Relaxed structures from a DFT study of one CO molecule in hydrogenated amorphous carbon (a-C:H) with 36% H (modelled as C96H54)

They can include metastable forms, forms that only their symmetry keeps from distorting, and reference structures, such as a clean host or a free molecule. Many lattices were held, and may come from another functional. Learned potentials proposed many of the starting structures, and made any amorphous part.

A cell of the film with one added CO (97 C, 54 H and 1 O atoms), relaxed in r2SCAN+rVV10:
152
Lattice="10.3163 0.1272 0.0438 0.1271 10.4999 -0.0639 0.0438 -0.0637 10.2282" pbc="T T T"
C 4.458 6.632 0.029
C 3.766 0.329 0.07
C 6.415 8.515 0.065
C 8.274 10.007 0.127
C 4.998 4.138 0.243
C 9.728 10.382 0.241
H 9.646 0.959 0.451
H 6.408 1.641 0.513
H 3.896 7.442 0.498
C 0.979 8.379 0.761
H 3.813 2.579 0.948
H 8.857 2.936 0.918
C 2.281 9.182 0.853
C 4.746 0.374 0.993
C 4.463 5.449 0.979
C 8.822 6.731 1.074
C 7.788 5.572 1.23
C 5.616 1.617 1.261
C 4.799 2.944 1.252
C 2.968 5.238 1.311
C 10.181 6.299 1.448
C 6.542 6.45 1.437
C 0.965 6.96 1.429
H 0.281 1.734 1.545
C 6.509 9.015 1.535
C 10.239 9.57 1.469
H 7.263 3.015 1.616
C 7.803 9.939 1.58
H 0.281 4.071 1.723
C 5.164 9.68 1.772
C 8.319 3.089 1.859
C 5.335 5.86 2.08
C 2.172 6.391 2.106
C 10.034 5.024 2.225
C 8.438 7.661 2.208
C 8.928 9.066 2.164
C 2.749 9.544 2.199
H 2.323 3.288 2.304
C 8.474 4.577 2.306
H 2.871 7.201 2.3
C 6.926 7.703 2.251
C 3.037 4.111 2.441
H 4.845 6.756 2.445
C 4.147 9.159 2.474
C 7.585 0.69 2.607
C 6.248 1.361 2.589
C 10.243 1.486 2.554
C 4.45 3.551 2.634
C 0.478 10.374 2.616
C 8.702 1.873 2.783
C 1.891 10.12 3.044
H 8.802 7.201 3.128
H 0.494 1.931 3.245
C 5.254 4.846 3.227
H 4.339 8.335 3.156
H 8.988 9.307 3.22
H 6.554 7.642 3.284
C 0.335 5.213 3.546
C 1.744 5.813 3.503
H 7.655 0.182 3.572
H 10.257 10.202 3.569
C 5.57 1.63 3.723
C 4.417 2.523 3.736
C 7.977 4.707 3.786
C 2.818 4.804 3.808
H 4.013 6.548 3.838
H 10.028 6.148 3.986
C 4.168 5.511 4.137
H 8.174 5.734 4.065
H 6.372 3.407 4.241
C 6.449 4.481 4.19
H 1.762 6.638 4.22
C 8.625 2.264 4.306
C 0.108 4.026 4.4
C 2.306 10.313 4.483
H 3.231 0.108 4.554
C 8.951 3.779 4.618
H 9.425 1.667 4.781
C 3.544 2.644 4.758
C 2.541 3.763 4.883
H 6.367 0.125 4.981
H 1.603 0.625 5.007
C 6.185 1.201 5.024
C 1.107 3.346 4.97
H 8.754 8.724 5.094
C 7.42 2.018 5.233
H 4.154 8.425 5.193
C 2.147 9.058 5.288
H 9.114 6.581 5.394
C 4.725 5.56 5.528
H 3.588 1.956 5.6
H 0.894 2.475 5.591
C 5.941 4.975 5.613
C 3.158 8.213 5.589
H 1.149 8.832 5.672
H 7.305 9.531 5.759
H 5.51 1.382 5.86
H 2.765 4.234 5.859
C 8.249 6.415 6.026
C 8.087 8.801 5.958
C 8.655 3.841 6.119
C 7.568 2.815 6.304
C 7.53 7.47 6.369
H 1.05 5.463 6.487
C 3.069 7.135 6.554
H 9.548 3.512 6.664
C 3.985 6.111 6.663
C 8.138 5.152 6.771
C 6.6 4.791 6.993
C 0.928 6.199 7.277
C 8.785 9.109 7.272
C 6.73 3.344 7.367
H 5.752 8.092 7.432
H 9.654 8.466 7.358
H 9.162 10.137 7.381
C 1.902 7.176 7.472
O 6.912 0.758 7.674
C 7.991 1.181 7.661
C 6.744 7.678 7.663
H 4.003 4.334 7.814
C 4.258 5.399 7.973
H 2.386 10.083 8.014
C 8.903 5.444 8.078
C 10.102 6.358 8.106
H 3.72 8.975 8.182
H 7.002 9.649 8.234
C 5.848 5.348 8.262
C 7.65 8.795 8.253
H 9.266 4.475 8.448
C 1.791 8.103 8.531
C 2.751 9.242 8.632
C 6.546 3.12 8.682
C 6.596 6.559 8.724
C 7.968 6.04 9.134
H 6.728 2.195 9.189
C 10.034 7.242 9.18
C 3.588 5.836 9.267
C 6.23 4.327 9.496
H 1.932 4.459 9.543
C 0.796 7.928 9.501
H 3.699 1.111 9.609
H 10.351 10.119 9.564
H 4.29 3.81 9.737
C 7.898 8.572 9.719
H 5.834 9.137 9.715
H 7.637 0.193 9.851
H 8.355 4.093 9.935
C 8.715 7.211 9.882
C 2.658 5.134 9.997
C 2.975 9.681 10.035
C 7.627 4.885 10.078
C 5.992 7.009 10.146

A cell of the film with one added CO (97 C, 54 H and 1 O atoms), relaxed in r2SCAN+rVV10:
152
Lattice="10.3163 0.1272 0.0438 0.1271 10.4999 -0.0639 0.0438 -0.0637 10.2282" pbc="T T T"
C 4.505 6.595 0.014
C 6.415 8.512 0.079
C 8.283 10.029 0.13
C 3.736 0.349 0.193
C 5.084 4.098 0.235
C 9.751 10.37 0.239
H 9.69 0.946 0.448
H 6.417 1.59 0.514
H 3.928 7.397 0.478
C 1.008 8.363 0.761
H 8.888 2.922 0.906
C 2.302 9.152 0.884
H 3.869 2.584 0.955
C 4.525 5.413 0.962
C 8.862 6.744 1.046
C 4.762 0.36 1.059
C 7.839 5.573 1.211
C 5.651 1.593 1.288
C 4.861 2.928 1.259
C 3.026 5.2 1.293
C 10.22 6.291 1.412
C 6.589 6.435 1.425
C 1.01 6.939 1.399
H 0.331 1.708 1.518
C 10.266 9.557 1.469
H 7.302 3.002 1.623
C 6.538 8.996 1.554
C 7.831 9.932 1.589
H 0.324 4.064 1.693
C 5.196 9.652 1.806
C 8.362 3.079 1.853
C 5.388 5.835 2.067
C 2.224 6.366 2.071
C 10.078 5.017 2.197
C 8.483 7.65 2.197
C 8.96 9.056 2.163
C 2.773 9.5 2.233
H 2.387 3.266 2.311
C 8.524 4.572 2.292
H 2.927 7.175 2.256
C 6.971 7.681 2.251
C 3.099 4.094 2.436
H 4.887 6.728 2.426
C 10.297 1.476 2.534
C 4.176 9.122 2.502
C 7.636 0.678 2.618
C 6.305 1.349 2.607
C 4.514 3.539 2.634
C 0.511 10.363 2.618
C 8.758 1.862 2.776
H 8.857 7.18 3.107
C 1.915 10.087 3.07
H 0.555 1.93 3.212
C 5.316 4.826 3.223
H 4.373 8.294 3.177
H 9.018 9.289 3.221
H 6.606 7.604 3.286
C 0.389 5.204 3.518
C 1.801 5.804 3.476
H 7.712 0.175 3.586
H 10.27 10.21 3.565
C 5.639 1.627 3.742
C 4.477 2.511 3.729
C 8.035 4.691 3.782
C 2.878 4.798 3.795
H 4.087 6.537 3.843
H 10.085 6.139 3.962
C 4.233 5.496 4.135
H 8.227 5.718 4.069
H 6.449 3.371 4.223
C 6.512 4.447 4.185
H 1.816 6.638 4.183
C 8.709 2.24 4.304
C 0.166 4.017 4.373
C 2.333 10.287 4.509
H 3.254 0.099 4.57
C 9.014 3.761 4.607
H 9.54 1.667 4.744
C 3.58 2.623 4.724
C 1.164 3.341 4.946
C 2.595 3.751 4.862
H 6.347 0.117 5.046
H 1.621 0.59 5.037
C 6.254 1.204 5.048
H 4.217 8.419 5.209
H 8.926 8.727 5.191
C 7.54 1.949 5.279
C 2.203 9.03 5.317
H 9.17 6.564 5.393
H 3.589 1.913 5.535
C 4.792 5.528 5.528
H 7.325 9.411 5.522
H 0.953 2.471 5.569
C 6.001 4.923 5.611
C 3.226 8.198 5.612
H 1.21 8.787 5.703
H 2.826 4.207 5.845
H 5.596 1.459 5.878
C 8.139 8.823 5.947
C 8.309 6.412 6.034
C 8.75 3.822 6.119
C 7.703 2.742 6.339
C 7.641 7.49 6.41
H 1.103 5.479 6.487
H 9.674 3.559 6.643
C 3.147 7.114 6.574
C 4.053 6.078 6.666
C 8.194 5.13 6.762
C 6.669 4.73 6.987
C 0.976 6.227 7.266
H 5.758 8.014 7.331
C 8.612 9.424 7.267
H 8.679 10.518 7.254
C 6.859 3.273 7.38
C 1.975 7.171 7.489
H 9.597 9.018 7.509
C 6.766 7.704 7.643
O 3.741 1.636 7.657
C 4.635 0.932 7.761
H 4.064 4.284 7.793
C 4.326 5.344 7.965
C 8.958 5.467 8.06
C 10.129 6.417 8.063
H 2.413 10.068 8.052
C 7.519 8.944 8.242
H 3.778 9.001 8.236
C 5.92 5.297 8.251
H 6.798 9.767 8.291
H 9.361 4.52 8.448
C 1.857 8.092 8.551
C 6.71 3.043 8.688
C 6.637 6.551 8.71
C 2.797 9.243 8.675
H 7.033 2.109 9.138
C 8.013 6.056 9.113
C 10.047 7.304 9.136
C 3.65 5.78 9.252
C 6.334 4.269 9.497
H 2.008 4.387 9.528
C 0.83 7.942 9.493
H 10.362 10.095 9.558
H 4.39 3.764 9.717
C 7.869 8.632 9.691
C 8.73 7.252 9.841
H 5.786 9.118 9.767
H 7.667 0.247 9.865
H 3.557 1.199 9.879
H 8.467 4.126 9.926
C 2.723 5.074 9.981
C 7.703 4.887 10.063
C 6.03 6.992 10.14
C 2.989 9.678 10.086

A cell of the film with one added CO (97 C, 54 H and 1 O atoms), relaxed in r2SCAN+rVV10:
152
Lattice="10.3738 -0.4074 0.0227 -0.4017 10.5563 0.1752 0.0237 0.1785 10.1646" pbc="T T T"
C 5.769 2.321 0.229
C 5.967 4.815 0.244
C 5.155 7.208 0.19
C 3.77 9.309 0.329
H 1.345 9.505 0.346
C 4.977 3.681 0.378
C 4.98 1.033 0.644
C 3.406 1.383 0.567
H 9.662 5.991 0.701
C 6.177 6.197 0.832
C 0.76 2.194 0.858
H 10.136 2.227 0.931
H 6.662 2.408 0.853
H 7.22 8.912 0.87
H 2.102 6.365 0.994
C 8.72 6.428 1.028
H 2.851 0.591 1.081
C 3.169 6.245 1.134
H 3.062 9.674 1.068
C 4.569 8.314 1.157
C 3.072 2.631 1.271
H 1.261 7.911 1.296
H 0.698 1.242 1.414
C 1.825 3.053 1.461
C 4.093 3.642 1.559
H 1.09 5.07 1.941
C 6.93 8.926 1.924
C 5.409 0.302 1.992
C 3.31 4.904 1.989
H 7.403 1.141 2.111
C 3.714 7.387 2.09
C 5.446 9.281 2.07
C 8.589 7.001 2.235
H -0.336 9.51 2.221
C 1.854 4.348 2.251
C 1.43 8.315 2.28
H 4.737 3.315 2.382
C 6.161 6.432 2.374
H 7.588 9.657 2.404
H 4.522 0.284 2.647
C 7.222 7.562 2.629
C 6.543 0.956 2.768
H 6.568 5.537 2.869
C 2.604 8.085 2.885
C 0.198 8.858 2.926
H 9.475 4.535 2.969
C 4.702 6.676 3.065
C 9.747 7.179 3.14
H 5.216 9.002 3.101
C 3.974 5.287 3.341
H 8.342 2.893 3.415
H 6.903 0.187 3.468
H 4.832 4.637 3.541
H 1.186 0.123 3.735
C 6.377 2.134 3.678
H 7.246 7.781 3.705
C 1.805 4.126 3.768
H 2.105 3.073 3.924
C -0.103 6.638 3.901
C 7.424 2.903 3.994
C 9.807 4.833 3.97
C 0.526 9.64 4.187
H -0.025 3.255 4.282
C 2.713 8.418 4.321
H 4.503 3.003 4.359
C 2.941 4.901 4.409
C 4.864 7.313 4.408
C 0.452 4.23 4.482
H 0.772 6.877 4.504
H 8.919 4.766 4.595
C 5.282 2.31 4.69
H 10.012 9.31 4.849
H 4.756 1.372 4.89
H 5.776 7.075 4.958
C 1.693 9.091 4.955
C 3.879 7.969 5.056
C 7.363 3.455 5.395
H 9.031 2.134 5.496
H 7.335 4.55 5.476
H 5.555 10.33 5.59
C 3.075 4.679 5.743
H 5.034 5.474 5.784
H 8.72 6.678 5.8
C 6.056 2.84 5.931
C 0.627 4.223 5.979
C 6.692 0.241 6.06
H 3.677 10.399 6.1
C 8.55 2.821 6.202
H 7.734 9.213 6.193
C 1.811 9.48 6.344
H 3.787 2.039 6.546
C 1.897 4.184 6.539
C 4.376 4.953 6.482
C 4.016 8.341 6.518
H 9.656 0.684 6.59
C 7.442 10.197 6.557
C 6.5 1.563 6.746
H 5.085 8.57 6.673
C 9.712 3.708 6.821
C 8.475 6.232 6.76
H -0.238 9.532 6.845
C 3.248 9.642 6.773
C 5.167 3.66 6.948
C 8.756 0.502 7.203
C 0.774 9.756 7.169
H 2.47 1.183 7.301
C 7.924 1.851 7.274
C 9.039 4.996 7.3
C 4.303 2.482 7.394
C 4.063 5.895 7.633
C 3.717 7.31 7.593
H 7.062 7.675 7.592
C 7.612 6.743 7.671
C 5.467 1.579 7.928
C 2.071 3.588 7.896
H 9.784 1.948 7.987
C 2.645 0.636 8.224
C 9.984 2.987 8.169
C 0.957 6.511 8.19
C 3.361 10.148 8.189
C 5.705 3.888 8.384
C 9.291 -0.099 8.528
C 5 0.292 8.509
C 3.347 2.979 8.494
C 0.984 3.197 8.594
C 8.583 4.825 8.559
H 8.955 9.369 8.552
C 1.019 10.329 8.552
C 7.728 2.364 8.714
C 6.224 2.543 8.911
C 4.016 5.471 8.922
C 7.583 5.885 8.913
C 3.385 7.697 8.857
C 0.352 0.636 9.094
C 8.805 3.452 9.078
C 6.421 4.976 9.128
C 4.338 4.032 9.171
O 1.01 5.99 9.21
H 8.536 -0.01 9.316
C 2.736 1.743 9.313
C 3.006 9.054 9.256
H 7.992 1.547 9.388
C 1.169 2.037 9.535
H 5.652 7.848 9.482
H 0.874 8.359 9.477
C 1.486 9.258 9.519
C 5.01 0.1 9.831
C 3.848 6.638 9.884
H 7.548 7.742 9.943
H 0.231 0.18 10.082
H 9.01 3.433 10.151
C 7.587 6.697 10.263

A cell of the film with one added CO (97 C, 54 H and 1 O atoms), relaxed in r2SCAN+rVV10:
152
Lattice="10.3738 -0.4074 0.0227 -0.4017 10.5563 0.1752 0.0237 0.1785 10.1646" pbc="T T T"
C 5.764 2.316 0.233
C 5.973 4.818 0.247
C 5.144 7.208 0.188
H 1.232 9.323 0.29
C 3.736 9.303 0.321
C 4.981 3.68 0.382
C 4.96 1.03 0.642
C 3.396 1.385 0.556
H 9.659 6.025 0.684
C 0.778 2.176 0.842
C 6.174 6.204 0.831
H 10.136 2.16 0.934
H 6.654 2.394 0.861
H 7.172 8.918 0.858
H 2.093 6.341 0.976
C 8.715 6.455 1.021
H 3.013 9.664 1.05
H 2.835 0.592 1.063
C 3.163 6.226 1.125
C 4.543 8.311 1.154
C 3.07 2.629 1.266
H 1.28 7.891 1.295
H 0.767 1.213 1.371
C 1.822 3.048 1.46
C 4.091 3.635 1.559
H 1.088 5.065 1.949
C 6.894 8.933 1.915
C 5.364 0.305 1.996
C 3.308 4.893 1.99
H 7.332 1.155 2.093
C 3.708 7.368 2.086
C 5.41 9.282 2.071
C 8.581 7.022 2.23
H -0.302 9.516 2.229
C 1.851 4.341 2.257
C 1.441 8.292 2.281
H 4.73 3.302 2.385
C 6.161 6.431 2.37
H 7.544 9.669 2.381
H 4.469 0.281 2.638
C 7.208 7.575 2.623
C 6.494 0.971 2.769
O 9.401 0.59 2.887
H 6.578 5.539 2.862
C 2.61 8.049 2.892
C 0.217 8.842 2.924
H 9.465 4.534 2.983
C 4.708 6.663 3.058
C 9.74 7.184 3.134
H 5.183 9.001 3.101
C 3.979 5.276 3.338
H 8.282 2.988 3.384
H 6.865 0.201 3.461
H 4.836 4.623 3.536
C 6.351 2.147 3.689
H 7.234 7.797 3.698
H 1.267 0.06 3.765
C 1.802 4.128 3.776
H 2.091 3.072 3.939
C -0.115 6.643 3.898
C 9.657 0.837 3.97
C 7.39 2.938 3.996
C 9.799 4.841 3.982
C 0.565 9.584 4.195
H -0.024 3.274 4.317
C 2.732 8.371 4.327
H 4.482 2.996 4.388
C 2.947 4.899 4.409
C 4.884 7.293 4.404
C 0.453 4.251 4.498
H 0.768 6.882 4.489
H 8.916 4.776 4.614
C 5.27 2.31 4.714
H -0.318 9.674 4.836
H 4.754 1.367 4.921
H 5.803 7.056 4.94
C 1.712 9.03 4.964
C 3.902 7.943 5.059
C 7.343 3.488 5.404
H 9.032 2.204 5.521
H 7.295 4.583 5.483
H 5.571 10.341 5.601
C 3.082 4.684 5.745
H 5.046 5.472 5.791
H 8.793 6.724 5.845
C 6.051 2.85 5.943
C 0.634 4.251 5.992
C 6.71 0.261 6.061
H 3.679 10.382 6.087
C 8.544 2.877 6.225
H 7.769 9.248 6.183
C 1.822 9.454 6.341
C 1.903 4.212 6.548
C 4.383 4.951 6.485
C 4.029 8.325 6.52
C 7.47 10.231 6.546
H 9.673 0.731 6.595
H 3.787 2.045 6.553
H 5.097 8.55 6.684
C 6.508 1.577 6.754
C 9.728 3.749 6.845
C 8.537 6.274 6.799
H -0.237 9.556 6.812
C 3.257 9.627 6.767
C 5.169 3.661 6.956
C 0.777 9.769 7.141
C 8.773 0.537 7.201
H 2.474 1.177 7.295
C 7.929 1.881 7.284
C 4.304 2.486 7.401
C 9.113 5.048 7.352
C 4.064 5.885 7.633
C 3.702 7.295 7.588
H 7.069 7.681 7.597
C 7.634 6.758 7.685
C 5.471 1.579 7.934
C 2.078 3.628 7.912
H 9.797 1.971 7.987
C 2.649 0.627 8.218
C 9.993 3.008 8.18
C 3.364 10.139 8.181
C 5.712 3.888 8.391
C 9.299 -0.08 8.522
C 5 0.285 8.509
C 3.351 2.987 8.497
H 8.951 9.388 8.538
C 1.016 10.323 8.531
C 0.99 3.228 8.606
C 8.637 4.864 8.604
C 7.734 2.382 8.725
C 3.375 7.681 8.849
C 6.226 2.543 8.919
C 4.024 5.466 8.921
C 7.595 5.896 8.925
C 0.363 0.641 9.08
C 8.817 3.468 9.094
C 6.436 4.975 9.134
C 4.347 4.032 9.176
C 2.996 9.039 9.237
H 8.548 0.011 9.313
C 2.736 1.746 9.301
H 0.914 8.247 9.252
H 8.007 1.564 9.395
C 1.458 9.181 9.44
C 1.179 2.045 9.519
H 5.638 7.851 9.48
C 4.989 0.094 9.832
C 3.845 6.629 9.879
H 7.532 7.758 9.94
H 0.253 0.187 10.071
H 9.025 3.424 10.166
C 7.579 6.715 10.264

A cell of the film with one added CO (97 C, 54 H and 1 O atoms), relaxed in r2SCAN+rVV10:
152
Lattice="10.3738 -0.4074 0.0227 -0.4017 10.5563 0.1752 0.0237 0.1785 10.1646" pbc="T T T"
C 5.766 2.328 0.236
C 5.972 4.827 0.24
C 5.152 7.222 0.179
H 1.244 9.317 0.309
C 3.742 9.315 0.323
C 4.98 3.692 0.379
C 4.97 1.041 0.65
C 3.398 1.398 0.58
H 9.653 5.988 0.683
C 6.175 6.212 0.821
C 0.762 2.204 0.862
H 10.131 2.222 0.935
H 6.656 2.41 0.865
H 7.21 8.915 0.86
H 2.102 6.37 0.953
C 8.712 6.429 1.015
H 2.842 0.606 1.095
C 3.17 6.254 1.112
C 4.556 8.327 1.149
H 3.02 9.673 1.054
C 3.065 2.651 1.277
H 1.245 7.862 1.301
H 0.714 1.253 1.421
C 1.817 3.077 1.463
C 4.089 3.66 1.557
H 1.085 5.11 1.89
C 6.923 8.93 1.914
C 5.405 0.309 1.995
C 3.306 4.925 1.978
H 7.405 1.138 2.113
C 3.707 7.394 2.077
C 5.438 9.289 2.063
C 1.841 4.394 2.228
C 8.574 6.987 2.226
H -0.352 9.47 2.22
C 1.412 8.279 2.279
H 4.729 3.335 2.385
C 6.155 6.44 2.363
H 7.581 9.66 2.393
C 7.215 7.566 2.62
H 4.521 0.29 2.655
C 6.545 0.957 2.772
H 6.558 5.542 2.857
C 2.593 8.073 2.88
C 0.176 8.809 2.921
H 9.446 4.504 2.979
C 4.7 6.689 3.051
C 9.727 7.144 3.131
H 5.21 9.005 3.093
C 3.97 5.308 3.333
H 8.364 2.871 3.438
H 6.9 0.184 3.47
H 4.821 4.652 3.54
H 1.148 0.041 3.69
C 6.391 2.135 3.687
C 1.792 4.198 3.746
H 7.244 7.785 3.695
H 2.136 3.171 3.849
C -0.124 6.608 3.894
C 7.442 2.895 4.009
C 9.783 4.811 3.976
C 0.495 9.579 4.182
H 0.003 3.244 4.29
C 2.703 8.405 4.316
H 4.514 3.004 4.363
C 2.935 4.945 4.403
C 4.865 7.328 4.393
C 0.452 4.237 4.483
H 0.758 6.85 4.485
H 8.904 4.749 4.611
C 5.296 2.315 4.696
H 9.977 9.261 4.836
H 4.771 1.379 4.894
H 5.78 7.094 4.939
O 2.317 1.512 4.95
C 3.875 7.972 5.047
C 1.669 9.052 4.958
C 7.374 3.457 5.408
C 1.336 1.578 5.541
H 9.053 2.149 5.524
H 7.341 4.553 5.481
H 5.551 10.339 5.605
C 3.081 4.701 5.738
H 5.052 5.477 5.782
H 8.784 6.699 5.824
C 6.065 2.843 5.938
C 0.637 4.247 5.983
C 6.689 0.245 6.078
H 3.629 10.393 6.084
C 8.561 2.834 6.223
H 7.718 9.206 6.234
C 1.79 9.436 6.351
C 1.903 4.233 6.548
C 4.387 4.956 6.476
C 4.01 8.34 6.51
H 9.638 0.672 6.617
H 3.803 2.037 6.556
C 7.429 10.194 6.592
H 5.076 8.573 6.668
C 6.503 1.57 6.758
C 9.731 3.725 6.836
C 8.532 6.253 6.781
H -0.263 9.553 6.846
C 3.227 9.631 6.77
C 5.174 3.663 6.949
C 8.746 0.501 7.233
C 0.755 9.76 7.164
H 2.476 1.19 7.337
C 7.927 1.858 7.291
C 9.107 5.027 7.335
C 4.307 2.488 7.402
C 4.068 5.894 7.625
C 3.702 7.305 7.58
H 7.07 7.666 7.582
C 7.636 6.745 7.671
C 5.469 1.585 7.938
C 2.077 3.632 7.914
H 9.803 1.953 7.982
C 2.644 0.626 8.245
C 9.995 2.993 8.174
C 3.355 10.142 8.187
C 5.714 3.891 8.387
C 4.994 0.295 8.511
C 3.352 2.992 8.501
C 9.287 -0.092 8.561
C 0.99 3.223 8.607
C 8.637 4.852 8.591
H 8.942 9.374 8.593
C 1.01 10.32 8.552
C 7.732 2.376 8.726
C 3.382 7.69 8.844
C 6.227 2.548 8.92
C 4.031 5.476 8.913
C 7.6 5.889 8.915
C 0.358 0.639 9.106
C 8.818 3.458 9.086
C 6.438 4.977 9.128
C 4.349 4.04 9.171
C 3 9.044 9.242
C 2.735 1.751 9.323
H 0.92 8.242 9.271
H 8.543 0.009 9.359
H 7.999 1.563 9.404
C 1.173 2.048 9.538
H 5.649 7.867 9.474
C 1.462 9.178 9.457
C 4.987 0.108 9.834
C 3.855 6.644 9.87
H 7.55 7.755 9.929
H 0.259 0.188 10.099
H 9.025 3.422 10.158
C 7.585 6.711 10.253

A cell of the film with one added CO (97 C, 54 H and 1 O atoms), relaxed in r2SCAN+rVV10:
152
Lattice="10.3738 -0.4074 0.0227 -0.4017 10.5563 0.1752 0.0237 0.1785 10.1646" pbc="T T T"
C 5.781 2.343 0.223
C 5.979 4.844 0.218
C 5.142 7.235 0.171
C 3.752 9.334 0.32
H 1.272 9.38 0.32
C 4.993 3.707 0.367
C 4.989 1.055 0.638
C 3.415 1.415 0.566
H 9.64 5.979 0.608
H 6.674 2.427 0.849
C 6.174 6.23 0.796
H 7.219 8.924 0.825
C 0.778 2.22 0.861
H 10.149 2.243 0.937
C 8.708 6.431 0.948
H 2.091 6.389 0.974
H 2.857 0.628 1.084
C 3.163 6.271 1.118
C 4.557 8.341 1.146
H 3.035 9.697 1.053
C 3.085 2.668 1.261
H 1.24 7.985 1.319
H 0.729 1.268 1.419
C 1.838 3.087 1.459
C 4.106 3.677 1.549
H 1.103 5.107 1.918
C 6.941 8.936 1.882
C 5.428 0.315 1.979
C 3.319 4.938 1.978
C 5.458 9.297 2.045
H 7.425 1.153 2.11
C 3.705 7.413 2.082
C 1.865 4.391 2.24
C 8.581 6.969 2.166
C 6.164 6.455 2.34
C 1.404 8.324 2.327
H 4.748 3.349 2.376
H 9.998 9.1 2.399
H 7.601 9.667 2.355
H 4.549 0.287 2.632
C 7.237 7.571 2.583
C 6.562 0.961 2.763
H 6.564 5.553 2.83
H 9.489 4.387 2.918
C 2.584 8.068 2.911
C 4.711 6.709 3.045
C 0.149 8.773 3.003
C 9.732 7.072 3.063
H 5.241 9.016 3.079
C 3.987 5.326 3.331
H 8.374 2.846 3.435
H 6.918 0.185 3.456
H 4.839 4.67 3.537
C 6.398 2.135 3.68
H 7.287 7.789 3.658
C 1.822 4.2 3.756
C -0.118 6.525 3.807
O 2.728 0.883 3.874
H 2.172 3.166 3.908
C 9.797 4.73 3.913
C 7.451 2.889 4.002
H 0.079 3.184 4.304
H 4.521 3.007 4.357
C 2.951 4.965 4.402
H 0.758 6.768 4.409
C 4.889 7.356 4.385
C 2.688 8.356 4.355
C 0.33 9.282 4.419
C 1.892 1.391 4.467
C 0.475 4.203 4.474
H 8.906 4.688 4.53
H 0.166 10.366 4.488
C 5.307 2.324 4.692
H 4.795 1.385 4.907
H 5.815 7.135 4.919
C 1.64 8.937 5.039
C 3.897 7.982 5.055
H 9.902 8.453 5.061
C 7.386 3.468 5.393
H 9.064 2.164 5.509
H 7.355 4.565 5.453
H 5.574 10.346 5.6
C 3.091 4.719 5.735
H 5.057 5.503 5.782
H 8.759 6.671 5.764
C 6.077 2.86 5.928
C 0.648 4.248 5.971
C 6.713 0.26 6.066
H 3.633 10.397 6.075
C 8.573 2.849 6.21
H 7.758 9.235 6.206
C 1.804 9.416 6.388
H 3.795 2.056 6.541
C 1.913 4.229 6.535
C 4.394 4.976 6.473
C 4.032 8.352 6.518
H 9.678 0.705 6.602
C 7.462 10.22 6.567
C 6.519 1.584 6.747
C 8.519 6.249 6.736
H 5.097 8.583 6.681
C 9.742 3.737 6.823
C 3.243 9.64 6.772
C 5.181 3.678 6.937
H -0.246 9.521 6.891
C 8.775 0.527 7.214
C 0.768 9.762 7.19
H 2.464 1.199 7.303
C 7.944 1.877 7.277
C 9.109 5.039 7.308
C 4.312 2.503 7.386
H 7.044 7.662 7.513
C 4.068 5.909 7.626
C 7.619 6.748 7.617
C 3.706 7.32 7.582
C 5.479 1.597 7.923
C 2.084 3.644 7.905
H 9.809 1.977 7.991
C 2.648 0.65 8.225
C 10.003 3.017 8.171
C 3.363 10.162 8.181
C 5.716 3.904 8.373
C 9.301 -0.068 8.545
C 5.004 0.309 8.501
C 3.359 3.005 8.489
C 0.999 3.247 8.606
C 8.636 4.875 8.563
H 8.955 9.398 8.581
C 1.019 10.348 8.558
C 7.743 2.398 8.711
C 3.375 7.706 8.843
C 6.236 2.564 8.906
C 4.024 5.488 8.913
C 7.589 5.909 8.872
C 0.366 0.664 9.104
C 8.823 3.487 9.073
C 6.436 4.993 9.103
C 4.353 4.052 9.162
C 3.004 9.066 9.241
H 8.547 0.036 9.332
C 2.746 1.77 9.309
H 0.917 8.284 9.312
H 8.013 1.588 9.392
C 1.184 2.07 9.535
H 5.628 7.885 9.462
C 1.473 9.216 9.473
C 5 0.124 9.824
C 3.842 6.657 9.87
H 7.538 7.78 9.883
H 0.256 0.214 10.098
H 9.024 3.458 10.147
C 7.575 6.735 10.203
